Relaxed crystal structures

MgZn2Se3 (Cmc21), relaxed in r2SCAN+rVV10:
{"group": "Cmc2_1", "cell": {"a": 12.174, "b": 7.03, "c": 6.626}, "sites": [["Mg", "4a", 0, 0.1701, 0.5], ["Zn", "8b", 0.1686, 0.3352, 0.0012], ["Se", "8b", 0.1727, 0.3393, 0.3712], ["Se", "4a", 0, 0.1784, 0.8866]]}
